Relaxed surfaces of Cs3Ta18W12Sn2Sb4 (C2/m)

Miller indices refer to the conventional cell with roughly a = 9.4 Å, b = 6.4 Å, c = 27.8 Å, beta = 95.2°. A slab's termination, or an adsorbate's site, needn't be the most stable one. Unless it was free, the lattice is the bulk crystal's, which may come from another functional.

A (113) slab (15 Cs, 20 Sb, 10 Sn, 90 Ta and 60 W atoms), relaxed in r2SCAN+rVV10:
195
Lattice="5.6887 0 0 2.5644 32.6701 0 0 0 38.0343" pbc="T T F"
Sb 4.258 8.376 7.281
Sb 5.694 20.117 7.39
Cs 2.868 17.964 7.666
Sn 6.06 6.444 8.347
Ta 7.059 22.129 8.589
Ta 4.218 22.18 8.601
W 3.131 24.581 8.87
Ta 5.959 24.621 8.89
Ta 3.263 6.655 9.137
Cs 4.536 14.457 9.122
Ta 2.166 27.066 9.104
W 5.002 27.057 9.107
Ta 4.061 29.542 9.264
W 6.902 29.523 9.252
W 2.506 1.782 9.439
W 4.44 4.347 9.429
W 3.129 32.02 9.397
Ta 5.981 32.011 9.4
Ta 5.352 1.82 9.475
Ta 1.634 4.229 9.459
Cs 1.258 9.866 9.481
Sb 6.335 17.594 10.64
Sn 3.163 20.367 10.586
Ta 5.993 20.453 10.609
W 5.001 23.009 10.963
Ta 2.156 23.09 11.027
Ta 4.035 25.593 11.247
W 6.871 25.604 11.239
W 3.088 28.135 11.429
Ta 5.933 28.137 11.44
Ta 5.499 5.74 11.527
Sb 4.128 8.167 11.461
W 5.006 30.676 11.578
Ta 7.849 30.671 11.592
Ta 1.531 0.552 11.703
W 4.371 0.551 11.691
Ta 3.485 3.055 11.689
Ta 2.672 5.703 11.717
W 0.629 3.155 11.751
Sb 3.701 16.509 12.171
Cs 6.71 14.438 12.844
Ta 2.13 18.866 12.833
Ta 4.982 18.872 12.796
W 6.844 21.454 13.057
Ta 3.99 21.527 13.157
W 3.041 24.089 13.368
Ta 5.889 24.084 13.374
Sb 1.335 7.348 13.462
Cs 2.574 10.957 13.578
Ta 2.101 26.691 13.602
W 4.945 26.681 13.598
Ta 4.014 29.274 13.78
W 6.856 29.268 13.78
W 3.096 31.85 13.907
Ta 5.943 31.869 13.928
Ta 5.306 1.726 13.985
W 2.478 1.851 14.009
Ta 1.606 4.483 14.024
Sn 4.462 4.502 14
Ta 3.927 17.32 14.988
Sn 6.769 17.306 14.986
Sb 4.145 14.413 15.181
W 2.971 19.934 15.214
Ta 5.822 20.045 15.272
Ta 2.041 22.589 15.478
W 4.885 22.609 15.491
Cs 4.349 7.646 15.628
Ta 3.945 25.212 15.726
W 6.791 25.22 15.727
W 3.014 27.83 15.934
Ta 5.854 27.83 15.937
W 4.935 30.442 16.108
Ta 7.778 30.449 16.114
Ta 1.451 0.336 16.181
W 4.289 0.433 16.271
Ta 0.569 3.046 16.301
Ta 3.417 3.036 16.308
Sb 1.893 5.468 16.721
Sb 1.585 13.434 16.655
Ta 2.864 15.847 17.212
Ta 5.707 15.84 17.207
Cs 4.664 11.343 17.438
W 4.806 18.457 17.371
Ta 1.96 18.547 17.463
Ta 3.876 21.11 17.605
W 6.713 21.117 17.614
W 2.936 23.738 17.844
Ta 5.783 23.742 17.843
W 4.847 26.362 18.073
Ta 7.691 26.366 18.069
Sb 4.963 4.513 18.284
Ta 3.919 28.996 18.282
W 6.765 28.973 18.268
Ta 5.855 31.538 18.42
W 3.013 31.664 18.467
Sn 2.388 1.626 18.601
Ta 5.233 1.618 18.601
Cs 0.684 7.981 19.017
Ta 1.823 14.345 19.433
Sn 4.669 14.336 19.433
W 6.608 16.968 19.567
Ta 3.766 17.094 19.614
Sb 2.094 11.449 19.751
Ta 5.702 19.636 19.752
W 2.856 19.659 19.766
Ta 1.93 22.267 19.966
W 4.774 22.271 19.962
Ta 3.838 24.89 20.192
W 6.685 24.895 20.191
W 2.908 27.515 20.42
Ta 5.746 27.523 20.429
Cs 2.393 4.62 20.596
Ta 7.661 30.085 20.571
W 4.816 30.175 20.664
Ta 1.35 0.122 20.828
Ta 4.193 0.115 20.822
Sb 5.164 10.494 21.313
Sb 5.472 2.528 21.379
Ta 3.64 12.926 21.726
Ta 6.487 12.916 21.733
W 2.768 15.53 21.763
Ta 5.606 15.626 21.853
Ta 1.843 18.183 21.92
W 4.687 18.19 21.926
Ta 3.767 20.802 22.098
W 6.607 20.802 22.101
W 2.83 23.412 22.307
Ta 5.676 23.42 22.309
Cs 2.707 8.317 22.406
W 4.736 26.023 22.543
Ta 7.58 26.044 22.556
Ta 3.799 28.587 22.762
W 6.651 28.698 22.821
Sb 2.912 1.549 22.854
Sn 2.853 31.327 23.048
Ta 5.694 31.312 23.047
Sn 2.594 11.46 24.034
Ta 5.451 11.479 24.01
W 4.579 14.111 24.025
Ta 1.751 14.236 24.049
Ta 3.678 16.764 24.107
W 6.525 16.783 24.127
W 2.765 19.364 24.254
Ta 5.608 19.358 24.254
Ta 1.831 21.941 24.432
W 4.676 21.952 24.436
Cs 4.482 5.005 24.457
Sb 5.721 8.614 24.573
Ta 3.733 24.548 24.66
W 6.581 24.544 24.666
Ta 5.631 27.106 24.877
W 2.777 27.178 24.977
Cs 0.347 1.525 25.19
Ta 4.639 29.76 25.238
Ta 7.491 29.766 25.202
Sb 5.92 32.124 25.863
Ta 4.385 10.259 26.317
W 6.428 12.807 26.284
Ta 3.572 12.907 26.345
W 2.686 15.411 26.343
Ta 5.526 15.41 26.332
Ta 1.772 17.962 26.442
Ta 1.557 10.222 26.507
W 4.616 17.957 26.456
Sb 2.929 7.795 26.574
Ta 3.689 20.496 26.595
W 6.533 20.497 26.605
W 2.75 23.028 26.795
Ta 5.586 23.039 26.787
Ta 7.466 25.543 27.007
W 4.62 25.623 27.071
Ta 3.628 28.18 27.425
Sn 6.458 28.265 27.448
Sb 3.286 31.038 27.394
Cs 5.798 6.096 28.553
W 2.617 11.616 28.605
Ta 5.423 11.733 28.575
Ta 1.705 14.142 28.559
W 4.55 14.18 28.596
Ta 3.64 16.621 28.635
W 6.492 16.612 28.638
W 2.719 19.109 28.782
Ta 5.56 19.09 28.77
Cs 2.521 1.506 28.912
Ta 3.793 9.307 28.897
Ta 1.766 21.566 28.93
W 4.619 21.575 28.927
Ta 3.662 24.011 29.145
W 6.491 24.052 29.164
Ta 2.563 26.503 29.445
Ta 5.403 26.452 29.434
Sn 0.997 9.519 29.688
Cs 6.753 30.668 30.368
Sb 3.927 28.516 30.644
Sb 2.799 7.586 30.754

A (20-1) slab (9 Cs, 12 Sb, 6 Sn, 54 Ta and 36 W atoms), relaxed in r2SCAN+rVV10 with the first 39 atoms held:
117
Lattice="6.3937 0 0 3.1969 27.8721 0 0 0 29.4998" pbc="T T F"
Ta 1.598 8.782 12.92
Ta 4.795 8.782 12.92
Sb 6.394 18.437 12.879
W 3.197 6.528 13.121
W 6.394 6.525 13.095
Ta 1.598 4.244 13.299
Ta 4.795 4.244 13.299
W 3.197 1.999 13.488
W 6.394 2.005 13.482
Sb 6.394 11.14 13.528
Ta 4.797 27.643 13.67
Ta 7.99 27.643 13.67
W 3.197 25.409 13.859
W 6.394 25.422 13.853
Ta 4.809 23.238 14.036
Ta 7.979 23.238 14.036
Sn 3.197 20.832 14.237
Ta 6.394 20.88 14.234
Cs 3.197 17.27 14.534
Cs 6.394 14.919 14.75
Cs 3.197 12.567 14.966
Sn 3.197 9.005 15.262
Ta 6.394 8.958 15.266
Ta 1.585 6.6 15.464
Ta 4.809 6.6 15.464
W 3.197 4.429 15.641
W 6.394 4.415 15.647
Ta 1.597 2.194 15.83
Ta 4.797 2.194 15.83
Sb 6.394 18.697 15.972
W 3.197 27.839 16.012
W 6.394 27.833 16.018
Ta 4.795 25.593 16.201
Ta 7.992 25.593 16.201
W 3.197 23.309 16.379
W 6.394 23.312 16.404
Sb 6.394 11.401 16.621
Ta 4.795 21.056 16.58
Ta 7.992 21.056 16.58
Cs 3.197 14.191 7.026
Sb 3.197 10.195 7.86
Sb 3.197 18.181 8.137
Ta 1.539 7.956 8.233
Ta 4.855 7.956 8.233
W 3.197 5.943 8.535
W 6.394 5.851 8.485
Ta 1.606 3.739 8.729
Ta 4.788 3.739 8.729
W 3.197 1.581 8.921
W 6.394 1.588 8.941
Ta 4.795 27.285 9.113
Ta 7.993 27.285 9.113
W 3.197 25.111 9.283
W 6.394 25.103 9.305
Ta 3.197 20.612 9.44
Sn 6.394 20.699 9.395
Ta 4.775 23.009 9.439
Ta 8.013 23.009 9.439
Cs 6.394 16.948 9.604
Cs 6.394 11.967 9.839
Ta 3.197 8.522 10.429
Sn 6.394 8.632 10.541
Ta 1.599 6.194 10.825
Ta 4.795 6.194 10.825
W 3.197 4.002 11.009
W 6.394 4.019 10.998
Sb 3.197 18.3 11.1
Ta 1.6 1.798 11.2
Ta 4.794 1.798 11.2
W 3.197 27.453 11.377
W 6.394 27.455 11.375
Ta 4.795 25.226 11.575
Ta 7.993 25.226 11.575
W 3.197 22.944 11.71
W 6.394 22.948 11.705
Sb 3.197 10.959 11.781
Ta 4.784 20.646 11.821
Ta 8.003 20.646 11.821
Ta 1.609 9.191 17.679
Ta 4.784 9.191 17.679
Sb 3.197 18.878 17.719
W 3.197 6.893 17.79
W 6.394 6.89 17.795
Ta 1.599 4.612 17.925
Ta 4.795 4.612 17.925
W 3.197 2.385 18.122
W 6.394 2.383 18.124
Ta 1.597 0.167 18.3
Ta 4.797 0.167 18.3
Sb 3.197 11.537 18.4
W 3.197 25.835 18.491
W 6.394 25.819 18.502
Ta 4.795 23.643 18.675
Ta 7.992 23.643 18.675
Sn 6.394 21.206 18.959
Ta 3.197 21.316 19.071
Cs 6.394 17.871 19.66
Cs 6.394 12.89 19.896
Ta 1.619 6.828 20.061
Ta 4.775 6.828 20.061
Sn 6.394 9.138 20.105
Ta 3.197 9.226 20.06
W 3.197 4.727 20.216
W 6.394 4.734 20.194
Ta 1.599 2.552 20.387
Ta 4.795 2.552 20.387
W 3.197 0.377 20.559
W 6.394 0.384 20.579
Ta 4.788 26.099 20.771
Ta 7.999 26.099 20.771
W 3.197 23.894 20.965
W 6.394 23.987 21.015
Ta 4.855 21.881 21.267
Ta 7.933 21.881 21.267
Sb 3.197 11.657 21.363
Sb 3.197 19.642 21.64
Cs 3.197 15.647 22.474

A (100) slab (9 Cs, 12 Sb, 6 Sn, 54 Ta and 36 W atoms), relaxed in r2SCAN+rVV10 with the first 39 atoms held:
117
Lattice="6.3937 0 0 0 27.8762 0 0 0 29.4614" pbc="T T F"
Sb 3.197 9.616 12.891
Ta 1.598 19.279 12.878
Ta 4.795 19.279 12.878
W 0 21.533 13.085
W 3.197 21.534 13.06
Ta 1.598 23.815 13.268
Ta 4.795 23.815 13.268
Sb 3.197 16.918 13.478
W 0 26.054 13.464
W 3.197 26.061 13.46
Ta 1.6 0.41 13.655
Ta 4.794 0.41 13.655
W 0 2.645 13.845
W 3.197 2.631 13.848
Ta 1.612 4.815 14.035
Ta 4.782 4.815 14.035
Sn 0 7.22 14.241
Ta 3.197 7.173 14.236
Cs 0 10.781 14.548
Cs 3.197 13.136 14.731
Cs 0 15.49 14.913
Sn 0 19.051 15.22
Ta 3.197 19.098 15.225
Ta 1.612 21.456 15.426
Ta 4.782 21.456 15.426
W 0 23.626 15.617
W 3.197 23.64 15.614
Ta 1.6 25.861 15.807
Ta 4.794 25.861 15.807
W 0 0.218 15.997
W 3.197 0.211 16.001
Sb 3.197 9.353 15.983
Ta 1.598 2.456 16.193
Ta 4.795 2.456 16.193
W 0 4.739 16.376
W 3.197 4.737 16.402
Ta 1.598 6.992 16.583
Ta 4.795 6.992 16.583
Sb 3.197 16.655 16.571
Cs 0 13.859 7.027
Sb 0 17.874 7.83
Sb 0 9.882 8.145
Ta 1.654 20.119 8.185
Ta 4.739 20.119 8.185
W 0 22.123 8.496
W 3.197 22.221 8.467
Ta 1.59 24.335 8.7
Ta 4.804 24.335 8.7
W 0 26.499 8.912
W 3.197 26.472 8.908
Ta 1.603 0.78 9.096
Ta 4.791 0.78 9.096
W 0 2.943 9.28
W 3.197 2.965 9.285
Ta 1.579 5.048 9.438
Ta 4.815 5.048 9.438
Sn 3.197 7.359 9.398
Ta 0 7.451 9.443
Cs 3.197 11.113 9.619
Cs 3.197 16.102 9.793
Ta 0 19.546 10.389
Sn 3.197 19.44 10.494
Ta 1.597 21.871 10.791
Ta 4.797 21.871 10.791
W 3.197 24.048 10.973
W 0 24.063 10.977
Sb 0 9.76 11.109
Ta 1.598 26.267 11.179
Ta 4.796 26.267 11.179
W 0 0.603 11.366
W 3.197 0.61 11.357
Ta 1.601 2.832 11.567
Ta 4.793 2.832 11.567
W 0 5.115 11.707
W 3.197 5.109 11.704
Sb 0 17.105 11.733
Ta 1.586 7.412 11.824
Ta 4.807 7.412 11.824
Ta 1.586 18.859 17.637
Ta 4.807 18.859 17.637
Sb 0 9.166 17.729
W 0 21.156 17.754
W 3.197 21.163 17.757
Ta 1.601 23.439 17.895
Ta 4.793 23.439 17.895
W 0 25.668 18.096
W 3.197 25.661 18.104
Ta 1.598 0.004 18.283
Ta 4.796 0.004 18.283
Sb 0 16.511 18.352
W 0 2.209 18.484
W 3.197 2.223 18.488
Ta 1.597 4.4 18.67
Ta 4.797 4.4 18.67
Sn 3.197 6.831 18.968
Ta 0 6.725 19.072
Cs 3.197 10.169 19.668
Cs 3.197 15.158 19.843
Ta 0 18.82 20.018
Ta 1.579 21.223 20.023
Ta 4.815 21.223 20.023
Sn 3.197 18.912 20.063
W 0 23.328 20.181
W 3.197 23.306 20.177
Ta 1.603 25.492 20.365
Ta 4.791 25.492 20.365
W 0 27.648 20.55
W 3.197 27.676 20.553
Ta 1.59 1.937 20.761
Ta 4.804 1.937 20.761
W 0 4.148 20.966
W 3.197 4.05 20.994
Ta 1.654 6.152 21.277
Ta 4.739 6.152 21.277
Sb 0 16.389 21.317
Sb 0 8.397 21.631
Cs 0 12.412 22.434

A (111) slab (6 Cs, 8 Sb, 4 Sn, 36 Ta and 24 W atoms), relaxed in r2SCAN+rVV10 with the first 39 atoms held:
78
Lattice="5.6887 0 0 -1.6268 28.5537 0 0 0 28.6742" pbc="T T F"
W -1.103 22.678 12
Ta 1.744 22.667 11.996
Sb 5.074 8.056 12.145
Cs 0.684 11.823 12.136
Sb 1.983 15.59 12.128
W 2.471 0.967 12.273
Ta 5.313 0.979 12.277
W 2.654 20.134 12.743
Ta -0.193 20.251 12.789
W -1.101 27.04 13.039
Ta 1.742 27.032 13.04
Sn 2.467 5.433 13.341
Ta 5.311 5.407 13.334
Ta 0.697 17.645 13.516
Ta 3.542 17.625 13.511
Sb -0.584 15.186 13.824
Ta -0.202 24.553 13.807
W 2.643 24.553 13.804
Ta 3.373 2.776 14.077
W 0.532 2.901 14.088
Cs 2.465 8.91 14.171
W 0.697 22.079 14.573
Ta 3.541 22.054 14.568
W 4.264 0.34 14.844
Ta 1.42 0.365 14.849
Cs 2.496 13.509 15.246
W 4.429 19.518 15.329
Ta 1.589 19.643 15.34
Sb -0.143 7.233 15.593
W 0.691 26.42 15.613
Ta 3.537 26.419 15.61
Ta 1.419 4.794 15.906
Ta 4.264 4.774 15.901
Ta -0.35 17.012 16.083
Sn 2.494 16.985 16.077
W -1.253 23.932 16.378
Ta 1.592 23.94 16.377
Ta 5.154 2.168 16.628
W 2.308 2.285 16.674
Sn 4.126 5.859 7.518
Cs 4.842 9.48 8.021
Ta 1.365 6.096 8.204
W 2.5 3.951 9.018
Ta 5.391 3.831 9.077
Cs 4.772 15.363 9.742
W 0.591 1.442 9.791
Ta 3.45 1.496 9.789
Sb 2.06 8.263 9.976
Ta -0.119 27.593 10.549
W 2.716 27.614 10.55
Ta 3.527 5.913 10.666
Sn 4.303 18.82 10.673
Ta 0.692 5.914 10.795
Ta 1.548 18.426 11.141
W 0.809 25.133 11.302
Ta 3.653 25.164 11.3
Ta 1.55 3.357 11.523
W 4.379 3.463 11.542
Ta -0.312 21.513 17.116
W 2.533 21.514 17.127
Sb 2.858 6.85 17.227
W -1.218 28.31 17.354
Ta 1.622 28.309 17.353
Sb -0.193 14.41 17.638
W 0.566 19.048 17.852
Ta 3.418 19.115 17.877
Ta -0.289 25.856 18.114
W 2.558 25.872 18.118
Ta 1.35 16.662 18.711
Ta 4.166 16.64 18.753
W 0.665 23.432 18.873
Ta 3.499 23.439 18.875
Sb 2.749 14.186 19.029
Cs -0.055 5.185 19.562
Ta 1.619 21.021 19.618
W 4.475 21.034 19.602
W 2.516 18.583 20.231
Ta -0.28 18.689 20.296
